Relaxed crystal structures

CaNi3O7 (R-3), relaxed in r2SCAN+U:
{"group": "R-3", "cell": {"a": 7.353, "c": 15.797}, "sites": [["Ca", "6c", 0, 0, 0.1502], ["Ni", "18f", 0.427, 0.1433, -0.0022], ["O", "18f", 0.7368, 0.7871, 0.0642], ["O", "18f", 0.476, 0.3745, 0.0613], ["O", "6c", 0, 0, 0.3953]]}
